Relaxed point defects in BaLu2Te4 (Pnma)

Each is one defect in a periodic cell, named by the atoms that it adds and removes. Nearby atoms may have rearranged, and its site needn't be the most stable one. Unless it was free, the lattice is the bulk crystal's, which may come from another functional.

Te in place of one Ba atom (Ba11Lu24Te49, charge -2), relaxed in r2SCAN:
84
Lattice="0 -13.2372 0 -13.6619 0 0 0 0 -16.0418" pbc="T T T"
Te -5.208 -12.141 -15.558
Te -5.205 -7.663 -15.54
Te -5.198 -3.362 -15.549
Te -1.242 -12.139 -14.93
Te -1.176 -7.661 -14.785
Te -1.185 -3.365 -14.796
Lu -7.998 -12.138 -14.507
Lu -8 -7.703 -14.514
Lu -7.996 -3.325 -14.521
Lu -12.905 -9.95 -14.333
Lu -12.849 -5.509 -14.25
Lu -12.906 -1.083 -14.338
Te -10.907 -12.138 -13.552
Te -10.885 -7.749 -13.555
Te -10.88 -3.282 -13.557
Ba -3.547 -9.928 -13.393
Ba -3.548 -1.111 -13.383
Ba -3.565 -5.516 -13.304
Te -7.256 -9.92 -12.627
Te -7.256 -5.512 -12.597
Te -7.256 -1.112 -12.626
Te -0.374 -9.91 -11.527
Te -0.356 -5.51 -11.471
Te -0.376 -1.127 -11.527
Ba -10.42 -9.927 -10.772
Ba -10.4 -5.516 -10.781
Ba -10.42 -1.107 -10.772
Te -4.059 -12.137 -10.612
Te -4.055 -7.721 -10.573
Te -4.054 -3.313 -10.563
Lu -6.058 -9.927 -9.836
Lu -6.048 -5.517 -9.769
Lu -6.057 -1.105 -9.831
Lu -1.116 -12.139 -9.621
Lu -1.117 -7.698 -9.557
Lu -1.116 -3.333 -9.548
Te -8.077 -7.712 -9.263
Te -8.078 -3.319 -9.264
Te -8.064 -12.135 -9.242
Te -11.944 -12.14 -8.528
Te -11.939 -7.693 -8.489
Te -11.936 -3.343 -8.486
Te -1.673 -9.93 -7.698
Te -1.677 -1.099 -7.686
Te -1.753 -5.523 -7.528
Te -5.622 -9.909 -6.927
Te -5.62 -1.128 -6.919
Te -5.563 -5.52 -6.81
Lu -12.563 -9.906 -6.567
Lu -12.565 -1.13 -6.565
Lu -12.602 -5.52 -6.475
Lu -7.499 -12.136 -6.292
Lu -7.578 -7.718 -6.304
Lu -7.583 -3.321 -6.306
Te -9.586 -9.978 -5.51
Te -9.629 -5.52 -5.535
Te -9.585 -1.053 -5.508
Ba -3.208 -2.922 -5.16
Ba -3.202 -8.221 -5.104
Te -13.411 -12.133 -4.711
Te -2.941 -12.104 -4.59
Te -13.265 -7.761 -4.568
Te -13.265 -3.282 -4.572
Te -5.803 -12.126 -3.602
Te -6.451 -7.748 -3.466
Te -6.456 -3.293 -3.468
Ba -10.095 -7.754 -2.765
Ba -10.095 -3.279 -2.767
Ba -10.276 -12.132 -2.75
Te -2.756 -5.528 -2.588
Lu -1.161 -12.136 -2.035
Te -2.812 -1.41 -1.918
Te -2.814 -9.631 -1.834
Lu -0.721 -7.64 -1.707
Lu -0.727 -3.4 -1.718
Lu -5.675 -5.517 -1.592
Lu -5.729 -9.887 -1.489
Lu -5.715 -1.145 -1.504
Te -12.519 -9.977 -1.269
Te -12.522 -1.061 -1.274
Te -12.326 -5.516 -1.153
Te -8.568 -9.964 -0.505
Te -8.518 -5.516 -0.514
Te -8.559 -1.067 -0.515

Te in place of one Ba atom (Ba11Lu24Te49, charge -4), loosely relaxed in r2SCAN:
84
Lattice="0 -13.2372 0 -13.6619 0 0 0 0 -16.0418" pbc="T T T"
Te -5.221 -12.155 -15.574
Te -5.219 -7.681 -15.553
Te -5.209 -3.366 -15.555
Te -1.224 -12.139 -14.995
Te -1.162 -7.642 -14.77
Te -1.181 -3.372 -14.794
Lu -8.003 -12.136 -14.496
Lu -7.992 -7.698 -14.502
Lu -7.989 -3.346 -14.495
Lu -12.908 -9.951 -14.369
Lu -12.911 -1.078 -14.367
Lu -12.842 -5.505 -14.248
Te -10.912 -12.136 -13.551
Te -10.885 -7.738 -13.538
Te -10.883 -3.295 -13.526
Ba -3.526 -9.931 -13.446
Ba -3.529 -1.107 -13.423
Ba -3.577 -5.523 -13.321
Te -7.24 -9.923 -12.617
Te -7.249 -5.521 -12.57
Te -7.238 -1.112 -12.618
Te -0.368 -9.897 -11.545
Te -0.356 -5.507 -11.467
Te -0.371 -1.129 -11.539
Ba -10.411 -9.92 -10.781
Ba -10.406 -5.52 -10.765
Ba -10.41 -1.114 -10.779
Te -4.047 -12.135 -10.636
Te -4.047 -7.733 -10.59
Te -4.048 -3.307 -10.586
Lu -6.046 -9.935 -9.821
Lu -6.027 -5.521 -9.756
Lu -6.045 -1.097 -9.823
Lu -1.093 -12.13 -9.634
Lu -1.11 -7.7 -9.535
Lu -1.112 -3.325 -9.533
Te -8.065 -12.136 -9.269
Te -8.062 -7.711 -9.274
Te -8.058 -3.323 -9.278
Te -11.919 -12.135 -8.578
Te -11.932 -7.696 -8.501
Te -11.931 -3.348 -8.505
Te -1.633 -9.959 -7.696
Te -1.634 -1.061 -7.684
Te -1.745 -5.51 -7.537
Te -5.631 -9.954 -6.918
Te -5.626 -1.086 -6.917
Te -5.53 -5.516 -6.823
Lu -12.509 -1.096 -6.556
Lu -12.518 -9.948 -6.539
Lu -12.597 -5.523 -6.489
Lu -7.568 -12.137 -6.256
Lu -7.535 -7.72 -6.318
Lu -7.545 -3.325 -6.322
Te -9.576 -9.898 -5.583
Te -9.577 -1.142 -5.599
Te -9.612 -5.523 -5.547
Ba -3.186 -2.626 -5.068
Ba -3.174 -8.5 -5.011
Te -12.923 -12.154 -4.654
Te -13.255 -7.758 -4.57
Te -13.272 -3.281 -4.589
Te -3.044 -12.007 -4.527
Te -6.437 -7.764 -3.472
Te -6.452 -3.311 -3.473
Te -6.718 -12.181 -3.383
Ba -10.1 -7.758 -2.775
Ba -10.1 -3.27 -2.785
Ba -10.131 -12.141 -2.719
Te -2.754 -5.519 -2.604
Lu -1.191 -12.105 -2.312
Te -2.844 -1.379 -1.846
Te -2.817 -9.612 -1.706
Lu -0.72 -7.635 -1.704
Lu -0.745 -3.375 -1.724
Lu -5.763 -9.986 -1.571
Lu -5.655 -5.532 -1.594
Lu -5.798 -1.112 -1.539
Te -12.507 -9.957 -1.291
Te -12.515 -1.076 -1.285
Te -12.326 -5.497 -1.154
Te -8.511 -5.518 -0.516
Te -8.58 -9.911 -0.429
Te -8.606 -1.139 -0.408

Te in place of one Ba atom (Ba11Lu24Te49, charge -1, atomic moments summing to 0.6 μB), relaxed in r2SCAN:
84
Lattice="0 -13.2372 0 -13.6619 0 0 0 0 -16.0418" pbc="T T T"
Te -5.182 -12.141 -15.57
Te -5.173 -7.701 -15.567
Te -5.174 -3.358 -15.558
Te -1.252 -12.145 -14.905
Te -1.214 -7.702 -14.838
Te -1.205 -3.354 -14.816
Lu -7.978 -12.15 -14.495
Lu -7.99 -7.712 -14.511
Lu -7.985 -3.32 -14.522
Lu -12.902 -9.953 -14.327
Lu -12.876 -5.52 -14.25
Lu -12.91 -1.094 -14.32
Te -10.902 -12.147 -13.562
Te -10.891 -7.745 -13.56
Te -10.888 -3.296 -13.571
Ba -3.567 -9.938 -13.337
Ba -3.568 -5.524 -13.304
Ba -3.568 -1.116 -13.348
Te -7.247 -9.923 -12.623
Te -7.241 -5.516 -12.608
Te -7.243 -1.12 -12.611
Te -0.38 -9.923 -11.524
Te -0.375 -5.507 -11.477
Te -0.388 -1.115 -11.51
Ba -10.422 -9.934 -10.777
Ba -10.407 -5.513 -10.785
Ba -10.42 -1.106 -10.774
Te -4.061 -12.142 -10.579
Te -4.056 -7.721 -10.559
Te -4.055 -3.315 -10.547
Lu -6.058 -9.927 -9.824
Lu -6.052 -5.519 -9.78
Lu -6.054 -1.109 -9.799
Lu -1.125 -12.133 -9.59
Lu -1.119 -7.717 -9.575
Lu -1.123 -3.302 -9.545
Te -8.079 -7.714 -9.264
Te -8.077 -3.321 -9.257
Te -8.065 -12.136 -9.238
Te -11.953 -12.143 -8.502
Te -11.942 -7.694 -8.503
Te -11.948 -3.322 -8.485
Te -1.678 -9.918 -7.68
Te -1.711 -1.079 -7.62
Te -1.724 -5.527 -7.543
Te -5.614 -9.911 -6.912
Te -5.603 -1.118 -6.874
Te -5.582 -5.527 -6.815
Lu -12.561 -9.894 -6.571
Lu -12.565 -5.514 -6.485
Lu -12.59 -1.123 -6.539
Lu -7.51 -12.13 -6.3
Lu -7.595 -7.738 -6.306
Lu -7.593 -3.299 -6.297
Te -9.597 -9.98 -5.506
Te -9.615 -5.52 -5.537
Te -9.599 -1.043 -5.499
Ba -3.233 -3.144 -5.254
Ba -3.227 -7.988 -5.241
Te -13.438 -12.088 -4.669
Te -13.266 -7.748 -4.581
Te -13.26 -3.299 -4.572
Te -2.935 -11.8 -4.462
Te -5.856 -12.111 -3.587
Te -6.447 -7.747 -3.47
Te -6.452 -3.308 -3.47
Ba -10.084 -7.75 -2.766
Ba -10.078 -3.291 -2.764
Ba -10.245 -12.132 -2.733
Te -2.754 -5.55 -2.561
Te -2.8 -1.422 -2.116
Te -2.813 -9.7 -2.012
Lu -1.064 -12.216 -1.93
Lu -0.685 -7.636 -1.749
Lu -0.722 -3.406 -1.732
Lu -5.687 -5.524 -1.586
Lu -5.775 -9.897 -1.494
Lu -5.691 -1.156 -1.508
Te -12.51 -9.982 -1.259
Te -12.492 -1.085 -1.252
Te -12.326 -5.526 -1.154
Te -8.578 -9.967 -0.487
Te -8.512 -5.526 -0.499
Te -8.536 -1.069 -0.518

Te in place of one Ba atom (Ba11Lu24Te49, charge -3, atomic moments summing to 0.6 μB), relaxed in r2SCAN:
84
Lattice="0 -13.2372 0 -13.6619 0 0 0 0 -16.0418" pbc="T T T"
Te -5.228 -12.14 -15.553
Te -5.216 -7.672 -15.537
Te -5.21 -3.362 -15.549
Te -1.231 -12.139 -14.98
Te -1.179 -7.663 -14.793
Te -1.19 -3.364 -14.801
Lu -8.007 -12.138 -14.484
Lu -7.997 -7.695 -14.49
Lu -7.995 -3.339 -14.494
Lu -12.907 -9.953 -14.358
Lu -12.911 -1.079 -14.363
Lu -12.851 -5.51 -14.261
Te -10.918 -12.138 -13.543
Te -10.895 -7.738 -13.541
Te -10.893 -3.294 -13.539
Ba -3.539 -9.934 -13.419
Ba -3.543 -1.108 -13.407
Ba -3.575 -5.519 -13.315
Te -7.246 -9.921 -12.61
Te -7.253 -5.515 -12.567
Te -7.246 -1.113 -12.61
Te -0.374 -9.903 -11.544
Te -0.362 -5.512 -11.487
Te -0.376 -1.133 -11.543
Ba -10.413 -9.922 -10.778
Ba -10.403 -5.517 -10.773
Ba -10.414 -1.115 -10.778
Te -4.054 -12.136 -10.623
Te -4.05 -7.728 -10.579
Te -4.049 -3.309 -10.575
Lu -6.048 -9.933 -9.818
Lu -6.032 -5.518 -9.754
Lu -6.047 -1.101 -9.817
Lu -1.102 -12.138 -9.637
Lu -1.112 -7.694 -9.556
Lu -1.112 -3.336 -9.552
Te -8.063 -12.137 -9.253
Te -8.065 -7.711 -9.26
Te -8.064 -3.321 -9.259
Te -11.928 -12.14 -8.566
Te -11.935 -7.689 -8.504
Te -11.934 -3.351 -8.502
Te -1.645 -9.941 -7.709
Te -1.643 -1.089 -7.696
Te -1.753 -5.518 -7.535
Te -5.617 -9.939 -6.907
Te -5.616 -1.097 -6.905
Te -5.538 -5.518 -6.808
Lu -12.526 -9.925 -6.566
Lu -12.519 -1.118 -6.564
Lu -12.605 -5.523 -6.484
Lu -7.537 -12.134 -6.266
Lu -7.552 -7.715 -6.304
Lu -7.556 -3.323 -6.302
Te -9.581 -9.917 -5.571
Te -9.579 -1.113 -5.574
Te -9.624 -5.519 -5.539
Ba -3.187 -8.335 -5.071
Ba -3.197 -2.786 -5.119
Te -13.02 -12.141 -4.666
Te -2.765 -12.076 -4.657
Te -13.271 -7.766 -4.573
Te -13.276 -3.279 -4.58
Te -6.454 -7.751 -3.459
Te -6.461 -3.301 -3.455
Te -6.489 -12.135 -3.414
Ba -10.067 -12.135 -2.753
Ba -10.104 -7.752 -2.772
Ba -10.106 -3.277 -2.773
Te -2.761 -5.521 -2.599
Lu -1.096 -12.126 -2.173
Te -2.855 -1.35 -1.896
Te -2.859 -9.68 -1.813
Lu -0.755 -7.668 -1.717
Lu -0.756 -3.365 -1.723
Lu -5.669 -5.525 -1.583
Lu -5.804 -9.929 -1.501
Lu -5.796 -1.109 -1.51
Te -12.504 -9.976 -1.291
Te -12.509 -1.055 -1.291
Te -12.362 -5.515 -1.175
Te -8.521 -5.519 -0.505
Te -8.609 -9.914 -0.418
Te -8.605 -1.121 -0.421

Te in place of one Lu atom (Ba12Lu23Te49, charge -3), relaxed in r2SCAN:
84
Lattice="0 -13.2372 0 -13.6619 0 0 0 0 -16.0418" pbc="T T T"
Te -5.093 -7.736 -15.589
Te -5.095 -3.305 -15.592
Te -5.104 -12.138 -15.52
Te -1.214 -12.122 -14.853
Te -1.214 -7.706 -14.863
Te -1.21 -3.298 -14.877
Lu -7.887 -7.744 -14.484
Lu -7.885 -3.298 -14.486
Lu -7.907 -12.132 -14.441
Lu -12.875 -9.907 -14.27
Lu -12.879 -5.497 -14.259
Lu -12.874 -1.091 -14.278
Te -10.858 -3.301 -13.552
Te -10.869 -12.121 -13.545
Te -10.861 -7.7 -13.547
Ba -3.573 -9.916 -13.297
Ba -3.563 -5.512 -13.316
Ba -3.573 -1.115 -13.297
Te -7.164 -9.891 -12.586
Te -7.201 -5.516 -12.586
Te -7.175 -1.138 -12.587
Te -0.406 -9.899 -11.509
Te -0.388 -5.49 -11.488
Te -0.395 -1.099 -11.505
Ba -10.327 -9.908 -10.756
Ba -10.401 -5.495 -10.727
Ba -10.339 -1.075 -10.747
Te -4.067 -12.132 -10.555
Te -4.04 -7.719 -10.55
Te -4.033 -3.302 -10.54
Lu -6.017 -5.513 -9.801
Lu -6.071 -9.966 -9.682
Lu -6.072 -1.059 -9.689
Lu -1.193 -12.128 -9.597
Lu -1.117 -7.714 -9.574
Lu -1.107 -3.269 -9.549
Te -8.031 -12.123 -9.394
Te -8.041 -7.684 -9.222
Te -8.03 -3.342 -9.222
Te -12.06 -12.053 -8.667
Te -11.975 -7.687 -8.504
Te -11.96 -3.263 -8.501
Te -1.693 -9.916 -7.593
Te -1.638 -5.502 -7.575
Te -1.58 -1.059 -7.544
Te -5.462 -5.584 -6.867
Te -5.598 -9.889 -6.799
Te -5.577 -1.182 -6.809
Lu -12.515 -9.934 -6.495
Lu -12.481 -5.468 -6.458
Lu -12.299 -0.895 -6.467
Lu -7.501 -7.73 -6.261
Lu -7.392 -3.422 -6.283
Te -9.524 -12.399 -5.942
Te -9.764 -9.466 -5.511
Te -9.553 -5.556 -5.463
Te -9.728 -1.922 -5.465
Ba -3.424 -12.142 -5.337
Ba -3.237 -7.758 -5.315
Ba -3.218 -3.284 -5.331
Te -13.388 -12.077 -4.573
Te -13.322 -7.682 -4.584
Te -13.308 -3.254 -4.594
Te -6.423 -12.138 -3.418
Te -6.409 -7.725 -3.418
Te -6.381 -3.333 -3.416
Ba -10.013 -12.132 -2.747
Ba -10.078 -7.693 -2.654
Te -2.782 -9.929 -2.484
Te -2.76 -5.517 -2.511
Ba -10.078 -3.393 -2.529
Te -2.775 -1.098 -2.496
Lu -0.785 -12.13 -1.794
Lu -0.776 -7.741 -1.802
Lu -0.764 -3.294 -1.827
Lu -5.719 -10.005 -1.56
Lu -5.709 -1.036 -1.568
Lu -5.668 -5.526 -1.537
Te -12.425 -9.931 -1.193
Te -12.451 -5.529 -1.179
Te -12.421 -1.087 -1.2
Te -8.515 -9.937 -0.414
Te -8.473 -5.537 -0.401
Te -8.504 -1.093 -0.413

Te in place of one Lu atom (Ba12Lu23Te49, charge -2, atomic moments summing to 0.6 μB), loosely relaxed in r2SCAN:
84
Lattice="0 -13.2372 0 -13.6619 0 0 0 0 -16.0418" pbc="T T T"
Te -5.109 -7.749 -15.566
Te -5.101 -3.296 -15.575
Te -5.113 -12.139 -15.512
Te -1.217 -12.121 -14.869
Te -1.22 -7.71 -14.859
Te -1.216 -3.293 -14.88
Lu -7.908 -7.76 -14.462
Lu -7.894 -3.289 -14.471
Lu -7.929 -12.136 -14.446
Lu -12.88 -9.91 -14.281
Lu -12.885 -5.494 -14.266
Lu -12.88 -1.09 -14.291
Te -10.864 -3.297 -13.554
Te -10.882 -12.122 -13.535
Te -10.873 -7.7 -13.543
Ba -3.578 -9.923 -13.296
Ba -3.566 -5.511 -13.324
Ba -3.577 -1.11 -13.299
Te -7.216 -5.518 -12.576
Te -7.205 -1.115 -12.551
Te -7.201 -9.924 -12.542
Te -0.418 -9.894 -11.514
Te -0.391 -5.488 -11.488
Te -0.408 -1.095 -11.508
Ba -10.372 -9.896 -10.758
Ba -10.38 -1.083 -10.755
Ba -10.396 -5.491 -10.739
Te -4.106 -12.134 -10.543
Te -4.047 -7.714 -10.547
Te -4.039 -3.308 -10.54
Lu -6.03 -5.513 -9.798
Lu -6.049 -9.915 -9.671
Lu -6.048 -1.117 -9.678
Lu -1.222 -12.122 -9.619
Lu -1.122 -7.705 -9.578
Lu -1.114 -3.269 -9.554
Te -8.059 -12.131 -9.314
Te -8.054 -7.685 -9.203
Te -8.045 -3.34 -9.189
Te -12.096 -12.041 -8.669
Te -11.975 -7.672 -8.51
Te -11.959 -3.276 -8.513
Te -1.72 -9.913 -7.599
Te -1.644 -5.498 -7.576
Te -1.598 -1.056 -7.549
Te -5.477 -5.579 -6.857
Te -5.618 -9.897 -6.79
Te -5.577 -1.197 -6.801
Lu -12.563 -9.885 -6.516
Lu -12.495 -5.462 -6.457
Lu -12.329 -0.93 -6.523
Te -9.261 -12.387 -6.183
Lu -7.503 -7.723 -6.243
Lu -7.407 -3.431 -6.249
Te -9.759 -9.528 -5.505
Te -9.566 -5.556 -5.455
Ba -3.409 -12.133 -5.35
Te -9.719 -1.813 -5.422
Ba -3.237 -7.755 -5.31
Ba -3.209 -3.295 -5.319
Te -13.258 -12.088 -4.589
Te -13.311 -7.674 -4.574
Te -13.302 -3.252 -4.598
Te -6.406 -12.141 -3.417
Te -6.41 -7.722 -3.408
Te -6.385 -3.34 -3.399
Ba -9.942 -12.141 -2.843
Ba -10.063 -7.699 -2.641
Te -2.769 -9.945 -2.503
Te -2.758 -5.52 -2.493
Ba -10.062 -3.396 -2.516
Te -2.757 -1.089 -2.504
Lu -0.755 -12.131 -1.8
Lu -0.776 -7.751 -1.787
Lu -0.756 -3.291 -1.823
Lu -5.71 -10.002 -1.552
Lu -5.693 -1.042 -1.56
Lu -5.665 -5.532 -1.518
Te -12.4 -9.937 -1.201
Te -12.445 -5.532 -1.185
Te -12.396 -1.084 -1.209
Te -8.521 -9.951 -0.421
Te -8.474 -5.545 -0.38
Te -8.503 -1.088 -0.419

Ba in place of one Te atom (Ba13Lu24Te47, charge +2, atomic moments summing to 0.7 μB), relaxed in r2SCAN:
84
Lattice="0 -13.2372 0 -13.6619 0 0 0 0 -16.0418" pbc="T T T"
Te -4.645 -12.137 -15.738
Te -5.17 -7.745 -15.572
Te -5.17 -3.289 -15.57
Ba -10.821 -12.144 -14.981
Te -1.428 -7.535 -14.89
Te -1.436 -3.496 -14.891
Te -0.958 -12.137 -14.711
Lu -7.213 -12.134 -14.584
Lu -7.956 -7.712 -14.473
Lu -7.956 -3.315 -14.47
Lu -13.194 -9.521 -14.172
Lu -12.898 -5.514 -14.239
Lu -13.202 -1.516 -14.177
Te -10.902 -7.725 -13.527
Te -10.904 -3.289 -13.526
Ba -3.559 -9.9 -13.21
Ba -3.737 -5.522 -13.213
Ba -3.562 -1.138 -13.207
Te -7.266 -9.972 -12.582
Te -7.287 -5.514 -12.556
Te -7.263 -1.055 -12.581
Te -0.44 -5.514 -11.462
Te -0.431 -9.915 -11.4
Te -0.426 -1.11 -11.402
Ba -10.473 -9.908 -10.698
Ba -10.458 -5.511 -10.708
Ba -10.472 -1.113 -10.692
Te -4.08 -12.137 -10.492
Te -4.09 -7.723 -10.464
Te -4.091 -3.31 -10.467
Lu -6.078 -9.933 -9.737
Lu -6.097 -5.515 -9.739
Lu -6.08 -1.102 -9.737
Lu -1.169 -12.133 -9.492
Lu -1.149 -7.689 -9.512
Lu -1.147 -3.338 -9.513
Te -8.093 -12.132 -9.219
Te -8.092 -7.732 -9.216
Te -8.094 -3.3 -9.215
Te -12.003 -12.133 -8.449
Te -11.993 -7.714 -8.434
Te -11.994 -3.314 -8.435
Te -1.716 -9.917 -7.527
Te -1.708 -5.513 -7.507
Te -1.716 -1.11 -7.526
Te -5.618 -9.924 -6.794
Te -5.624 -5.515 -6.796
Te -5.618 -1.108 -6.795
Lu -12.562 -9.928 -6.451
Lu -12.561 -1.1 -6.453
Lu -12.541 -5.513 -6.435
Lu -7.609 -12.134 -6.273
Lu -7.634 -7.713 -6.258
Lu -7.634 -3.317 -6.258
Te -9.618 -9.913 -5.539
Te -9.618 -5.514 -5.475
Te -9.619 -1.115 -5.538
Ba -3.253 -12.134 -5.287
Ba -3.272 -7.72 -5.285
Ba -3.272 -3.311 -5.286
Te -13.264 -12.134 -4.505
Te -13.259 -7.729 -4.527
Te -13.257 -3.298 -4.525
Te -6.413 -12.136 -3.452
Te -6.468 -7.722 -3.435
Te -6.468 -3.313 -3.434
Ba -10.064 -12.132 -2.911
Ba -10.069 -7.734 -2.709
Ba -10.068 -3.291 -2.71
Te -2.72 -9.919 -2.505
Te -2.803 -5.521 -2.497
Te -2.722 -1.118 -2.508
Lu -0.774 -7.672 -1.788
Lu -0.778 -3.373 -1.788
Lu -0.765 -12.14 -1.715
Lu -5.619 -9.895 -1.612
Lu -5.618 -1.138 -1.611
Lu -5.734 -5.516 -1.513
Te -12.418 -5.517 -1.159
Te -12.413 -9.902 -1.073
Te -12.412 -1.138 -1.074
Te -8.434 -10.048 -0.39
Te -8.551 -5.514 -0.424
Te -8.432 -0.983 -0.392

Ba in place of one Te atom (Ba13Lu24Te47, charge +4), loosely relaxed in r2SCAN:
84
Lattice="0 -13.2372 0 -13.6619 0 0 0 0 -16.0418" pbc="T T T"
Te -4.599 -12.135 -15.751
Te -5.192 -7.764 -15.574
Te -5.194 -3.27 -15.576
Ba -10.807 -12.139 -14.94
Te -1.488 -7.503 -14.939
Te -1.486 -3.528 -14.943
Te -0.906 -12.135 -14.696
Lu -7.166 -12.135 -14.597
Lu -7.956 -7.72 -14.478
Lu -7.959 -3.314 -14.479
Lu -13.275 -9.448 -14.256
Lu -12.893 -5.512 -14.259
Lu -13.278 -1.576 -14.256
Te -10.922 -7.824 -13.525
Te -10.924 -3.2 -13.522
Ba -3.57 -9.9 -13.218
Ba -3.805 -5.518 -13.217
Ba -3.573 -1.136 -13.215
Te -7.33 -9.995 -12.573
Te -7.327 -1.04 -12.574
Te -7.335 -5.515 -12.542
Te -0.32 -9.947 -11.452
Te -0.416 -5.515 -11.502
Te -0.326 -1.089 -11.452
Ba -10.449 -5.518 -10.683
Te -4.062 -12.135 -10.532
Ba -10.419 -9.846 -10.518
Te -4.062 -7.742 -10.483
Te -4.063 -3.295 -10.481
Ba -10.416 -1.182 -10.522
Lu -6.056 -9.936 -9.74
Lu -6.05 -5.516 -9.734
Lu -6.055 -1.096 -9.74
Lu -1.155 -12.136 -9.521
Lu -1.11 -7.697 -9.541
Lu -1.111 -3.335 -9.541
Te -8.078 -12.135 -9.222
Te -8.052 -7.709 -9.211
Te -8.054 -3.322 -9.209
Te -11.998 -12.136 -8.453
Te -11.976 -7.7 -8.414
Te -11.98 -3.332 -8.412
Te -1.7 -9.921 -7.572
Te -1.695 -5.517 -7.554
Te -1.697 -1.112 -7.569
Te -5.606 -9.925 -6.806
Te -5.603 -5.518 -6.795
Te -5.607 -1.116 -6.806
Lu -12.563 -9.937 -6.446
Lu -12.545 -5.519 -6.418
Lu -12.561 -1.094 -6.444
Lu -7.586 -12.137 -6.281
Lu -7.614 -7.709 -6.249
Lu -7.615 -3.327 -6.245
Te -9.611 -9.912 -5.579
Te -9.611 -1.12 -5.575
Te -9.617 -5.518 -5.485
Ba -3.248 -12.139 -5.321
Ba -3.265 -7.719 -5.317
Ba -3.263 -3.316 -5.316
Te -13.263 -12.134 -4.5
Te -13.253 -7.743 -4.53
Te -13.251 -3.292 -4.535
Te -6.409 -12.135 -3.464
Te -6.46 -7.723 -3.433
Te -6.462 -3.315 -3.427
Ba -10.034 -12.132 -2.977
Ba -10.05 -7.736 -2.728
Ba -10.049 -3.298 -2.727
Te -2.712 -9.919 -2.535
Te -2.831 -5.524 -2.533
Te -2.712 -1.127 -2.532
Lu -0.798 -7.656 -1.838
Lu -0.796 -3.396 -1.842
Lu -0.789 -12.144 -1.729
Lu -5.608 -9.901 -1.635
Lu -5.607 -1.131 -1.634
Lu -5.755 -5.519 -1.51
Te -12.419 -5.525 -1.168
Te -12.401 -9.909 -1.074
Te -12.402 -1.135 -1.073
Te -8.444 -10.082 -0.389
Te -8.578 -5.519 -0.409
Te -8.443 -0.952 -0.391

Ba in place of one Te atom (Ba13Lu24Te47, charge +3, atomic moments summing to 0.3 μB), relaxed in r2SCAN:
84
Lattice="0 -13.2372 0 -13.6619 0 0 0 0 -16.0418" pbc="T T T"
Te -4.621 -12.135 -15.744
Te -5.168 -7.748 -15.573
Te -5.169 -3.284 -15.571
Ba -10.785 -12.138 -15.003
Te -1.442 -7.531 -14.899
Te -1.453 -3.506 -14.906
Te -0.935 -12.135 -14.713
Lu -7.181 -12.134 -14.587
Lu -7.946 -7.716 -14.472
Lu -7.946 -3.315 -14.47
Lu -13.221 -9.507 -14.175
Lu -12.901 -5.512 -14.228
Lu -13.243 -1.529 -14.193
Te -10.906 -7.767 -13.521
Te -10.912 -3.238 -13.523
Ba -3.578 -9.9 -13.201
Ba -3.759 -5.519 -13.207
Ba -3.582 -1.134 -13.199
Te -7.288 -9.981 -12.58
Te -7.298 -5.515 -12.552
Te -7.288 -1.048 -12.578
Te -0.43 -5.515 -11.465
Te -0.418 -9.919 -11.407
Te -0.409 -1.107 -11.414
Ba -10.466 -9.908 -10.651
Ba -10.453 -5.513 -10.677
Ba -10.461 -1.123 -10.633
Te -4.08 -12.135 -10.495
Te -4.091 -7.724 -10.47
Te -4.088 -3.309 -10.47
Lu -6.078 -9.931 -9.735
Lu -6.09 -5.516 -9.734
Lu -6.077 -1.101 -9.736
Lu -1.17 -12.133 -9.494
Lu -1.151 -7.691 -9.512
Lu -1.147 -3.336 -9.513
Te -8.092 -12.133 -9.217
Te -8.089 -7.727 -9.215
Te -8.089 -3.302 -9.214
Te -12.006 -12.133 -8.443
Te -11.996 -7.714 -8.432
Te -11.996 -3.316 -8.427
Te -1.715 -9.917 -7.535
Te -1.703 -5.513 -7.51
Te -1.713 -1.11 -7.533
Te -5.618 -9.923 -6.797
Te -5.623 -5.517 -6.794
Te -5.619 -1.11 -6.798
Lu -12.564 -9.93 -6.445
Lu -12.539 -5.517 -6.427
Lu -12.563 -1.097 -6.443
Lu -7.604 -12.134 -6.273
Lu -7.632 -7.713 -6.256
Lu -7.63 -3.32 -6.254
Te -9.62 -9.916 -5.552
Te -9.618 -5.515 -5.477
Te -9.618 -1.116 -5.549
Ba -3.256 -12.134 -5.299
Ba -3.275 -7.718 -5.293
Ba -3.275 -3.311 -5.294
Te -13.266 -12.132 -4.498
Te -13.258 -7.734 -4.524
Te -13.253 -3.297 -4.525
Te -6.412 -12.136 -3.453
Te -6.469 -7.721 -3.432
Te -6.467 -3.314 -3.431
Ba -10.051 -12.132 -2.938
Ba -10.06 -7.725 -2.721
Ba -10.059 -3.302 -2.719
Te -2.717 -9.916 -2.514
Te -2.806 -5.517 -2.489
Te -2.719 -1.12 -2.513
Lu -0.78 -7.668 -1.803
Lu -0.78 -3.372 -1.808
Lu -0.784 -12.14 -1.724
Lu -5.611 -9.895 -1.623
Lu -5.611 -1.137 -1.621
Lu -5.739 -5.516 -1.513
Te -12.416 -9.91 -1.059
Te -12.425 -5.518 -1.145
Te -12.414 -1.129 -1.063
Te -8.427 -10.061 -0.391
Te -8.555 -5.514 -0.414
Te -8.426 -0.972 -0.391
